Relaxed structures from a DFT study of Ga on C's site at the coherent twin boundary on (111) in C (Fd-3m)

They can include metastable forms and reference structures, such as a clean host or a free molecule. Learned potentials proposed many of the starting structures, and made any amorphous part.

A guest at one site (C431Ga), relaxed in r2SCAN:
432
Lattice="7.5515 -4.3599 0 0 8.7197 0 0 0 37.0507" pbc="T T T"
C 3.786 -2.186 1.515
C 6.287 -2.136 1.525
Ga 0 0 1.499
C 2.559 -0.016 1.525
C 5.035 0 1.516
C 1.266 2.224 1.525
C 3.766 2.174 1.515
C 6.259 2.152 1.525
C 4.993 4.343 1.525
C 0.001 4.371 1.515
C 2.518 4.36 1.516
C 1.294 6.512 1.525
C 5.037 -2.908 2.038
C 3.809 -0.732 2.033
C 6.281 -0.695 2.033
C 5.013 1.427 2.033
C 2.516 1.452 2.038
C 3.743 3.628 2.033
C 1.271 3.665 2.033
C 0.001 5.815 2.038
C 2.539 5.787 2.033
C 1.454 -0.84 2.121
C 0 1.679 2.121
C 6.098 3.52 2.121
C 5.034 -2.906 3.582
C 1.297 -0.749 3.609
C 3.785 -0.73 3.588
C 6.292 -0.718 3.588
C 5.028 1.447 3.588
C 0 1.497 3.609
C 2.519 1.454 3.582
C 1.261 3.642 3.588
C 3.768 3.63 3.588
C 6.255 3.611 3.609
C 0.001 5.812 3.582
C 2.525 5.807 3.588
C 6.287 -3.63 4.099
C 2.539 -1.466 4.133
C 5.039 -1.452 4.102
C 1.265 0.73 4.099
C 3.775 0.722 4.102
C 6.29 0.729 4.102
C 0 2.931 4.133
C 2.514 2.908 4.102
C 5.013 2.894 4.133
C 1.262 5.089 4.102
C 3.777 5.082 4.102
C 0.001 7.259 4.099
C 6.292 -3.633 5.641
C 5.037 -1.454 5.645
C 1.26 0.727 5.641
C 3.775 0.725 5.645
C 6.293 0.729 5.645
C 2.515 2.906 5.645
C 1.26 5.089 5.645
C 3.778 5.085 5.645
C 0 7.265 5.641
C 2.53 -1.46 5.658
C 0 2.92 5.658
C 5.023 2.899 5.658
C 3.783 -2.184 6.166
C 6.294 -2.178 6.16
C 0.001 0 6.152
C 2.519 -0.002 6.16
C 5.035 0 6.158
C 1.258 2.182 6.16
C 3.77 2.176 6.166
C 6.291 2.179 6.16
C 0.001 4.367 6.166
C 2.518 4.36 6.158
C 5.033 4.358 6.16
C 1.262 6.539 6.16
C 3.78 -2.182 7.7
C 6.293 -2.18 7.698
C 0.001 0 7.694
C 2.518 0 7.698
C 5.035 0 7.697
C 1.259 2.18 7.698
C 3.773 2.178 7.7
C 6.293 2.18 7.698
C 0.001 4.364 7.7
C 2.518 4.36 7.697
C 5.035 4.36 7.698
C 1.259 6.54 7.698
C 5.036 -2.908 8.217
C 1.259 -0.727 8.213
C 3.777 -0.727 8.214
C 6.294 -0.726 8.214
C 0.001 1.453 8.213
C 2.516 1.452 8.217
C 5.034 1.453 8.214
C 1.259 3.634 8.214
C 3.776 3.633 8.214
C 6.293 3.633 8.213
C 0.001 5.815 8.217
C 2.518 5.813 8.214
C 5.035 -2.907 9.778
C 1.259 -0.727 9.776
C 3.776 -0.727 9.777
C 6.293 -0.727 9.777
C 0.001 1.453 9.776
C 2.517 1.453 9.778
C 5.035 1.453 9.777
C 1.259 3.633 9.777
C 3.776 3.633 9.777
C 6.294 3.633 9.776
C 0.001 5.814 9.778
C 2.518 5.813 9.777
C 3.776 -2.18 10.294
C 6.294 -2.18 10.294
C 0.001 0 10.293
C 2.517 0 10.294
C 5.035 0 10.294
C 1.259 2.18 10.294
C 3.776 2.18 10.294
C 6.293 2.18 10.294
C 0.001 4.36 10.294
C 2.518 4.36 10.294
C 5.035 4.359 10.294
C 1.259 6.54 10.294
C 3.776 -2.18 11.831
C 6.294 -2.18 11.831
C 0.001 0 11.831
C 2.518 0 11.831
C 5.035 0 11.831
C 1.259 2.18 11.831
C 3.776 2.18 11.831
C 6.293 2.18 11.831
C 0.001 4.36 11.831
C 2.518 4.36 11.831
C 5.035 4.359 11.831
C 1.259 6.54 11.831
C 6.293 -3.633 12.344
C 2.518 -1.453 12.344
C 5.035 -1.453 12.344
C 1.259 0.726 12.344
C 3.776 0.726 12.344
C 6.293 0.727 12.344
C 0.001 2.906 12.344
C 2.518 2.906 12.344
C 5.035 2.906 12.344
C 1.259 5.086 12.344
C 3.776 5.086 12.344
C 0.001 7.266 12.344
C 6.293 -3.633 13.883
C 2.518 -1.453 13.883
C 5.035 -1.453 13.883
C 1.259 0.726 13.883
C 3.776 0.726 13.883
C 6.293 0.727 13.883
C 0.001 2.906 13.883
C 2.518 2.906 13.883
C 5.035 2.906 13.883
C 1.259 5.086 13.883
C 3.776 5.086 13.883
C 0.001 7.266 13.883
C 5.035 -2.907 14.396
C 1.259 -0.727 14.396
C 3.776 -0.727 14.396
C 6.293 -0.727 14.396
C 0.001 1.453 14.396
C 2.518 1.453 14.396
C 5.035 1.453 14.396
C 1.259 3.633 14.396
C 3.776 3.633 14.396
C 6.293 3.633 14.396
C 0.001 5.813 14.396
C 2.518 5.813 14.396
C 5.035 -2.907 15.935
C 1.259 -0.727 15.935
C 3.776 -0.727 15.935
C 6.293 -0.727 15.935
C 0.001 1.453 15.935
C 2.518 1.453 15.935
C 5.035 1.453 15.935
C 1.259 3.633 15.935
C 3.776 3.633 15.935
C 6.293 3.633 15.935
C 0.001 5.813 15.935
C 2.518 5.813 15.935
C 3.776 -2.18 16.447
C 6.293 -2.18 16.447
C 0.001 0 16.447
C 2.518 0 16.447
C 5.035 0 16.447
C 1.259 2.18 16.447
C 3.776 2.18 16.447
C 6.293 2.18 16.447
C 0.001 4.36 16.447
C 2.518 4.36 16.447
C 5.035 4.36 16.447
C 1.259 6.54 16.447
C 3.776 -2.18 17.986
C 6.293 -2.18 17.986
C 0.001 0 17.986
C 2.518 0 17.986
C 5.035 0 17.986
C 1.259 2.18 17.986
C 3.776 2.18 17.986
C 6.293 2.18 17.986
C 0.001 4.36 17.986
C 2.518 4.36 17.986
C 5.035 4.36 17.986
C 1.259 6.54 17.986
C 6.293 -3.633 18.499
C 2.518 -1.453 18.499
C 5.035 -1.453 18.499
C 1.259 0.726 18.499
C 3.776 0.726 18.499
C 6.293 0.726 18.499
C 0.001 2.906 18.499
C 2.518 2.906 18.499
C 5.035 2.906 18.499
C 1.259 5.086 18.499
C 3.776 5.086 18.499
C 0.001 7.266 18.499
C 6.293 -3.633 20.038
C 2.518 -1.453 20.038
C 5.035 -1.453 20.038
C 1.259 0.726 20.038
C 3.776 0.726 20.038
C 6.293 0.726 20.038
C 0.001 2.906 20.038
C 2.518 2.906 20.038
C 5.035 2.906 20.038
C 1.259 5.086 20.038
C 3.776 5.086 20.038
C 0.001 7.266 20.038
C 5.035 -2.907 20.551
C 1.259 -0.727 20.551
C 3.776 -0.727 20.551
C 6.293 -0.727 20.551
C 0.001 1.453 20.551
C 2.518 1.453 20.551
C 5.035 1.453 20.551
C 1.259 3.633 20.551
C 3.776 3.633 20.551
C 6.293 3.633 20.551
C 0.001 5.813 20.551
C 2.518 5.813 20.551
C 5.035 -2.907 22.09
C 1.259 -0.727 22.09
C 3.776 -0.727 22.09
C 6.293 -0.727 22.09
C 0.001 1.453 22.09
C 2.518 1.453 22.09
C 5.035 1.453 22.09
C 1.259 3.633 22.09
C 3.776 3.633 22.09
C 6.293 3.633 22.09
C 0.001 5.813 22.09
C 2.518 5.813 22.09
C 3.776 -2.18 22.602
C 6.293 -2.18 22.602
C 0.001 0 22.602
C 2.518 0 22.602
C 5.035 0 22.602
C 1.259 2.18 22.602
C 3.776 2.18 22.602
C 6.293 2.18 22.602
C 0.001 4.36 22.602
C 2.518 4.36 22.602
C 5.035 4.36 22.602
C 1.259 6.54 22.602
C 3.776 -2.18 24.141
C 6.293 -2.18 24.141
C 0.001 0 24.141
C 2.518 0 24.141
C 5.035 0 24.141
C 1.259 2.18 24.141
C 3.776 2.18 24.141
C 6.293 2.18 24.141
C 0.001 4.36 24.141
C 2.518 4.36 24.141
C 5.035 4.36 24.141
C 1.259 6.54 24.141
C 6.293 -3.633 24.654
C 2.518 -1.453 24.654
C 5.035 -1.453 24.654
C 1.259 0.726 24.654
C 3.776 0.726 24.654
C 6.293 0.726 24.654
C 0.001 2.906 24.654
C 2.518 2.906 24.654
C 5.035 2.906 24.654
C 1.259 5.086 24.654
C 3.776 5.086 24.654
C 0.001 7.266 24.654
C 6.293 -3.633 26.192
C 2.518 -1.453 26.192
C 5.035 -1.453 26.192
C 1.259 0.726 26.192
C 3.776 0.726 26.192
C 6.293 0.726 26.192
C 0.001 2.906 26.192
C 2.518 2.906 26.192
C 5.035 2.906 26.192
C 1.259 5.086 26.192
C 3.776 5.086 26.192
C 0.001 7.266 26.192
C 5.035 -2.907 26.708
C 1.259 -0.727 26.708
C 3.776 -0.727 26.708
C 6.293 -0.727 26.708
C 0.001 1.453 26.708
C 2.518 1.453 26.708
C 5.035 1.453 26.708
C 1.259 3.633 26.708
C 3.776 3.633 26.708
C 6.294 3.633 26.708
C 0.001 5.813 26.708
C 2.518 5.813 26.708
C 5.035 -2.907 28.271
C 1.259 -0.727 28.271
C 3.776 -0.727 28.271
C 6.293 -0.727 28.271
C 0.001 1.453 28.271
C 2.518 1.453 28.271
C 5.035 1.453 28.271
C 1.259 3.633 28.271
C 3.776 3.633 28.271
C 6.294 3.633 28.271
C 0.001 5.813 28.271
C 2.518 5.813 28.271
C 6.293 -3.633 28.788
C 2.517 -1.453 28.787
C 5.035 -1.453 28.787
C 1.259 0.726 28.788
C 3.777 0.727 28.787
C 6.293 0.726 28.787
C 0.001 2.906 28.787
C 2.518 2.907 28.787
C 5.035 2.907 28.787
C 1.259 5.086 28.787
C 3.776 5.086 28.787
C 0.001 7.266 28.788
C 6.293 -3.633 30.326
C 2.517 -1.453 30.324
C 5.034 -1.453 30.325
C 1.259 0.727 30.326
C 3.777 0.727 30.325
C 6.293 0.726 30.325
C 0.001 2.906 30.324
C 2.518 2.907 30.325
C 5.035 2.907 30.324
C 1.259 5.086 30.325
C 3.776 5.087 30.325
C 0.001 7.266 30.326
C 3.774 -2.179 30.837
C 6.293 -2.179 30.838
C 0.001 0 30.839
C 2.519 0 30.838
C 5.035 0 30.839
C 1.26 2.18 30.838
C 3.778 2.181 30.837
C 6.293 2.179 30.838
C 0.001 4.357 30.837
C 2.518 4.36 30.839
C 5.034 4.36 30.838
C 1.259 6.539 30.838
C 3.773 -2.178 32.375
C 6.292 -2.179 32.376
C 0.001 0 32.379
C 2.52 0.001 32.376
C 5.035 0 32.38
C 1.261 2.181 32.376
C 3.779 2.181 32.375
C 6.293 2.177 32.376
C 0.001 4.356 32.375
C 2.518 4.36 32.38
C 5.033 4.361 32.376
C 1.259 6.537 32.376
C 5.028 -2.903 32.884
C 1.262 -0.728 32.888
C 3.776 -0.726 32.893
C 6.293 -0.727 32.893
C 0.001 1.456 32.888
C 2.524 1.457 32.884
C 5.035 1.453 32.893
C 1.26 3.633 32.893
C 3.776 3.634 32.893
C 6.291 3.631 32.888
C 0.001 5.805 32.884
C 2.517 5.813 32.893
C 5.025 -2.901 34.418
C 1.264 -0.73 34.425
C 3.777 -0.726 34.436
C 6.292 -0.727 34.436
C 0.001 1.459 34.425
C 2.528 1.459 34.418
C 5.035 1.452 34.436
C 1.26 3.633 34.436
C 3.776 3.634 34.436
C 6.288 3.63 34.425
C 0.001 5.802 34.418
C 2.517 5.812 34.436
C 6.271 -3.621 34.917
C 2.52 -1.455 34.95
C 5.034 -1.453 34.949
C 1.281 0.739 34.917
C 3.778 0.727 34.949
C 6.293 0.725 34.949
C 0.001 2.909 34.95
C 2.519 2.907 34.949
C 5.032 2.905 34.95
C 1.259 5.085 34.949
C 3.775 5.087 34.949
C 0.001 7.241 34.917
C 6.283 -3.627 36.441
C 1.269 0.732 36.441
C 0.001 7.254 36.441
C 2.521 -1.456 36.498
C 5.037 -1.454 36.498
C 3.775 0.725 36.498
C 6.292 0.728 36.498
C 0.001 2.911 36.498
C 2.516 2.906 36.498
C 5.031 2.904 36.498
C 1.26 5.088 36.498
C 3.777 5.085 36.498
C 0.001 0 36.771
C 3.782 -2.184 37.016
C 6.298 -2.175 37.011
C 2.52 -0.006 37.011
C 5.035 0 37.015
C 1.255 2.185 37.011
C 3.77 2.176 37.016
C 6.287 2.181 37.011
C 0.001 4.367 37.016
C 2.518 4.36 37.015
C 5.033 4.354 37.011
C 1.265 6.541 37.011

A guest at one site (C431Ga), relaxed in r2SCAN:
432
Lattice="7.5515 -4.3599 0 0 8.7197 0 0 0 37.0507" pbc="T T T"
C 3.77 -2.177 1.52
C 6.287 -2.181 1.525
C 2.52 0.006 1.525
C 5.035 0 1.521
C 1.265 2.179 1.525
C 3.782 2.183 1.52
C 6.297 2.175 1.525
C 0 4.353 1.52
C 2.518 4.36 1.521
C 5.033 4.366 1.525
C 1.255 6.535 1.525
C 0 0 1.764
C 5.031 -2.904 2.038
C 3.775 -0.725 2.038
C 6.292 -0.728 2.038
C 2.521 1.455 2.038
C 5.037 1.453 2.038
C 1.26 3.631 2.038
C 3.777 3.635 2.038
C 0 5.809 2.038
C 2.516 5.813 2.038
C 1.269 -0.733 2.095
C 0 1.465 2.095
C 6.283 3.627 2.095
C 5.032 -2.905 3.586
C 1.281 -0.739 3.618
C 3.778 -0.727 3.587
C 6.293 -0.725 3.587
C 0 1.479 3.618
C 2.52 1.455 3.586
C 5.034 1.452 3.587
C 1.259 3.635 3.587
C 3.775 3.633 3.587
C 6.271 3.62 3.618
C 0 5.81 3.586
C 2.519 5.812 3.587
C 6.288 -3.63 4.111
C 2.527 -1.459 4.118
C 5.035 -1.452 4.099
C 1.264 0.73 4.111
C 3.777 0.726 4.099
C 6.292 0.727 4.099
C 0 2.918 4.118
C 2.517 2.907 4.099
C 5.025 2.901 4.118
C 1.26 5.086 4.099
C 3.776 5.086 4.099
C 0 7.261 4.111
C 6.291 -3.632 5.647
C 5.035 -1.453 5.643
C 1.262 0.728 5.647
C 3.776 0.726 5.643
C 6.293 0.727 5.643
C 2.517 2.907 5.643
C 1.259 5.087 5.643
C 3.776 5.086 5.643
C 0 7.263 5.647
C 2.524 -1.457 5.651
C 0 2.914 5.651
C 5.028 2.903 5.651
C 3.779 -2.182 6.161
C 6.293 -2.178 6.16
C 0 0 6.157
C 2.52 -0.001 6.16
C 5.035 0 6.156
C 1.259 2.182 6.16
C 3.773 2.178 6.161
C 6.292 2.179 6.16
C 0 4.363 6.161
C 2.518 4.36 6.156
C 5.033 4.359 6.16
C 1.261 6.538 6.16
C 3.778 -2.181 7.698
C 6.293 -2.179 7.697
C 0 0 7.695
C 2.518 0 7.697
C 5.035 0 7.695
C 1.259 2.181 7.697
C 3.774 2.179 7.698
C 6.293 2.179 7.697
C 0 4.362 7.698
C 2.518 4.36 7.695
C 5.034 4.36 7.697
C 1.26 6.539 7.697
C 5.035 -2.907 8.214
C 1.259 -0.727 8.212
C 3.777 -0.727 8.213
C 6.293 -0.726 8.213
C 0 1.454 8.212
C 2.517 1.453 8.214
C 5.034 1.453 8.213
C 1.259 3.634 8.213
C 3.775 3.633 8.213
C 6.293 3.633 8.212
C 0 5.814 8.214
C 2.518 5.813 8.213
C 5.035 -2.907 9.776
C 1.259 -0.727 9.776
C 3.776 -0.727 9.776
C 6.293 -0.726 9.776
C 0 1.453 9.776
C 2.517 1.453 9.776
C 5.034 1.453 9.776
C 1.259 3.634 9.776
C 3.776 3.633 9.776
C 6.293 3.633 9.776
C 0 5.814 9.776
C 2.518 5.813 9.776
C 3.776 -2.18 10.293
C 6.293 -2.18 10.292
C 0 0 10.292
C 2.518 0 10.292
C 5.035 0 10.293
C 1.259 2.18 10.292
C 3.776 2.18 10.293
C 6.293 2.18 10.292
C 0 4.36 10.293
C 2.518 4.36 10.293
C 5.035 4.36 10.292
C 1.259 6.54 10.292
C 3.776 -2.18 11.83
C 6.293 -2.18 11.83
C 0 0 11.83
C 2.518 0 11.83
C 5.035 0 11.83
C 1.259 2.18 11.83
C 3.776 2.18 11.83
C 6.293 2.18 11.83
C 0 4.36 11.83
C 2.518 4.36 11.83
C 5.035 4.36 11.83
C 1.259 6.54 11.83
C 6.293 -3.633 12.343
C 2.518 -1.453 12.343
C 5.035 -1.453 12.343
C 1.259 0.727 12.343
C 3.776 0.727 12.343
C 6.293 0.727 12.343
C 0 2.907 12.343
C 2.517 2.907 12.343
C 5.035 2.907 12.343
C 1.259 5.087 12.343
C 3.776 5.087 12.343
C 0 7.267 12.343
C 6.293 -3.633 13.882
C 2.518 -1.453 13.882
C 5.035 -1.453 13.882
C 1.259 0.727 13.882
C 3.776 0.727 13.882
C 6.293 0.727 13.882
C 0 2.907 13.882
C 2.518 2.907 13.882
C 5.035 2.907 13.882
C 1.259 5.087 13.882
C 3.776 5.087 13.882
C 0 7.267 13.882
C 5.035 -2.907 14.394
C 1.259 -0.727 14.394
C 3.776 -0.727 14.394
C 6.293 -0.727 14.394
C 0 1.453 14.394
C 2.518 1.453 14.394
C 5.035 1.453 14.394
C 1.259 3.633 14.394
C 3.776 3.633 14.394
C 6.293 3.633 14.394
C 0 5.813 14.394
C 2.518 5.813 14.394
C 5.035 -2.907 15.933
C 1.259 -0.727 15.933
C 3.776 -0.727 15.933
C 6.293 -0.727 15.933
C 0 1.453 15.933
C 2.518 1.453 15.933
C 5.035 1.453 15.933
C 1.259 3.633 15.933
C 3.776 3.633 15.933
C 6.293 3.633 15.933
C 0 5.813 15.933
C 2.518 5.813 15.933
C 3.776 -2.18 16.446
C 6.293 -2.18 16.446
C 0 0 16.446
C 2.518 0 16.446
C 5.035 0 16.446
C 1.259 2.18 16.446
C 3.776 2.18 16.446
C 6.293 2.18 16.446
C 0 4.36 16.446
C 2.518 4.36 16.446
C 5.035 4.36 16.446
C 1.259 6.54 16.446
C 3.776 -2.18 17.985
C 6.293 -2.18 17.985
C 0 0 17.985
C 2.518 0 17.985
C 5.035 0 17.985
C 1.259 2.18 17.985
C 3.776 2.18 17.985
C 6.293 2.18 17.985
C 0 4.36 17.985
C 2.518 4.36 17.985
C 5.035 4.36 17.985
C 1.259 6.54 17.985
C 6.293 -3.633 18.498
C 2.518 -1.453 18.498
C 5.035 -1.453 18.498
C 1.259 0.727 18.498
C 3.776 0.727 18.498
C 6.293 0.727 18.498
C 0 2.907 18.498
C 2.518 2.907 18.498
C 5.035 2.907 18.498
C 1.259 5.087 18.498
C 3.776 5.087 18.498
C 0 7.266 18.498
C 6.293 -3.633 20.037
C 2.518 -1.453 20.037
C 5.035 -1.453 20.037
C 1.259 0.727 20.037
C 3.776 0.727 20.037
C 6.293 0.727 20.037
C 0 2.907 20.037
C 2.518 2.907 20.037
C 5.035 2.907 20.037
C 1.259 5.087 20.037
C 3.776 5.087 20.037
C 0 7.266 20.037
C 5.035 -2.907 20.549
C 1.259 -0.727 20.549
C 3.776 -0.727 20.549
C 6.293 -0.727 20.549
C 0 1.453 20.549
C 2.518 1.453 20.549
C 5.035 1.453 20.549
C 1.259 3.633 20.549
C 3.776 3.633 20.549
C 6.293 3.633 20.549
C 0 5.813 20.549
C 2.518 5.813 20.549
C 5.035 -2.907 22.088
C 1.259 -0.727 22.088
C 3.776 -0.727 22.088
C 6.293 -0.727 22.088
C 0 1.453 22.088
C 2.518 1.453 22.088
C 5.035 1.453 22.088
C 1.259 3.633 22.088
C 3.776 3.633 22.088
C 6.293 3.633 22.088
C 0 5.813 22.088
C 2.518 5.813 22.088
C 3.776 -2.18 22.601
C 6.293 -2.18 22.601
C 0 0 22.601
C 2.518 0 22.601
C 5.035 0 22.601
C 1.259 2.18 22.601
C 3.776 2.18 22.601
C 6.293 2.18 22.601
C 0 4.36 22.601
C 2.518 4.36 22.601
C 5.035 4.36 22.601
C 1.259 6.54 22.601
C 3.776 -2.18 24.14
C 6.293 -2.18 24.14
C 0 0 24.14
C 2.518 0 24.14
C 5.035 0 24.14
C 1.259 2.18 24.14
C 3.776 2.18 24.14
C 6.293 2.18 24.14
C 0 4.36 24.14
C 2.518 4.36 24.14
C 5.035 4.36 24.14
C 1.259 6.54 24.14
C 6.293 -3.633 24.653
C 2.518 -1.453 24.653
C 5.035 -1.453 24.653
C 1.259 0.727 24.653
C 3.776 0.727 24.653
C 6.293 0.727 24.653
C 0 2.907 24.653
C 2.518 2.907 24.653
C 5.035 2.907 24.653
C 1.259 5.087 24.653
C 3.776 5.087 24.653
C 0 7.266 24.653
C 6.293 -3.633 26.19
C 2.518 -1.453 26.19
C 5.035 -1.453 26.19
C 1.259 0.727 26.19
C 3.776 0.727 26.19
C 6.293 0.727 26.19
C 0 2.907 26.19
C 2.518 2.907 26.19
C 5.035 2.907 26.19
C 1.259 5.087 26.19
C 3.776 5.087 26.19
C 0 7.266 26.19
C 5.035 -2.907 26.707
C 1.259 -0.727 26.707
C 3.776 -0.727 26.707
C 6.293 -0.727 26.707
C 0 1.453 26.707
C 2.518 1.453 26.707
C 5.035 1.453 26.707
C 1.259 3.633 26.707
C 3.776 3.633 26.707
C 6.294 3.633 26.707
C 0 5.813 26.707
C 2.518 5.813 26.707
C 5.035 -2.907 28.27
C 1.259 -0.726 28.27
C 3.776 -0.726 28.269
C 6.293 -0.727 28.269
C 0 1.453 28.27
C 2.518 1.453 28.27
C 5.035 1.453 28.269
C 1.259 3.633 28.269
C 3.776 3.633 28.269
C 6.294 3.633 28.27
C 0 5.813 28.27
C 2.517 5.813 28.269
C 6.294 -3.633 28.787
C 2.517 -1.453 28.785
C 5.035 -1.453 28.786
C 1.259 0.726 28.787
C 3.776 0.727 28.786
C 6.293 0.726 28.786
C 0 2.906 28.785
C 2.518 2.907 28.786
C 5.036 2.907 28.785
C 1.259 5.086 28.786
C 3.776 5.087 28.786
C 0 7.267 28.787
C 6.294 -3.633 30.325
C 2.516 -1.453 30.321
C 5.034 -1.453 30.324
C 1.259 0.727 30.325
C 3.777 0.727 30.324
C 6.293 0.726 30.324
C 0 2.905 30.321
C 2.518 2.907 30.324
C 5.036 2.907 30.321
C 1.259 5.086 30.324
C 3.775 5.087 30.324
C 0 7.267 30.325
C 3.773 -2.178 30.834
C 6.293 -2.18 30.837
C 0 0 30.841
C 2.518 0 30.837
C 5.035 0 30.838
C 1.259 2.18 30.837
C 3.78 2.182 30.834
C 6.293 2.18 30.837
C 0 4.356 30.834
C 2.518 4.36 30.838
C 5.035 4.36 30.837
C 1.259 6.54 30.837
C 3.77 -2.176 32.37
C 6.291 -2.179 32.376
C 0 0 32.384
C 2.519 0.002 32.376
C 5.035 0 32.378
C 1.261 2.181 32.376
C 3.783 2.184 32.37
C 6.294 2.177 32.376
C 0 4.353 32.37
C 2.518 4.36 32.378
C 5.033 4.362 32.376
C 1.258 6.537 32.376
C 5.023 -2.9 32.878
C 1.26 -0.727 32.895
C 3.775 -0.725 32.891
C 6.293 -0.729 32.891
C 0 1.455 32.895
C 2.53 1.46 32.878
C 5.037 1.454 32.891
C 1.26 3.631 32.891
C 3.778 3.635 32.891
C 6.292 3.632 32.895
C 0 5.799 32.878
C 2.515 5.813 32.891
C 5.013 -2.894 34.403
C 1.265 -0.73 34.436
C 3.775 -0.723 34.434
C 6.29 -0.73 34.434
C 0 1.46 34.436
C 2.539 1.466 34.403
C 5.039 1.452 34.434
C 1.262 3.63 34.434
C 3.777 3.637 34.434
C 6.287 3.63 34.436
C 0 5.788 34.403
C 2.514 5.812 34.434
C 6.255 -3.611 34.927
C 5.028 -1.447 34.948
C 1.297 0.749 34.927
C 3.785 0.73 34.948
C 6.292 0.717 34.948
C 2.525 2.912 34.948
C 1.261 5.077 34.948
C 3.768 5.09 34.948
C 0 7.222 34.927
C 2.519 -1.454 34.953
C 0 2.908 34.953
C 5.034 2.906 34.953
C 6.098 -3.52 36.415
C 1.455 0.839 36.415
C 0 7.041 36.415
C 2.516 -1.452 36.497
C 5.013 -1.427 36.502
C 3.81 0.732 36.502
C 6.282 0.695 36.502
C 0 2.904 36.497
C 2.539 2.933 36.502
C 5.037 2.908 36.497
C 1.271 5.055 36.502
C 3.743 5.092 36.502
C 3.766 -2.174 37.02
C 6.259 -2.152 37.01
Ga 0.001 0 37.037
C 2.559 0.016 37.01
C 5.035 0 37.02
C 6.287 2.136 37.01
C 1.294 2.208 37.01
C 3.786 2.186 37.02
C 0 4.348 37.02
C 2.518 4.36 37.02
C 4.993 4.376 37.01
C 1.266 6.496 37.01
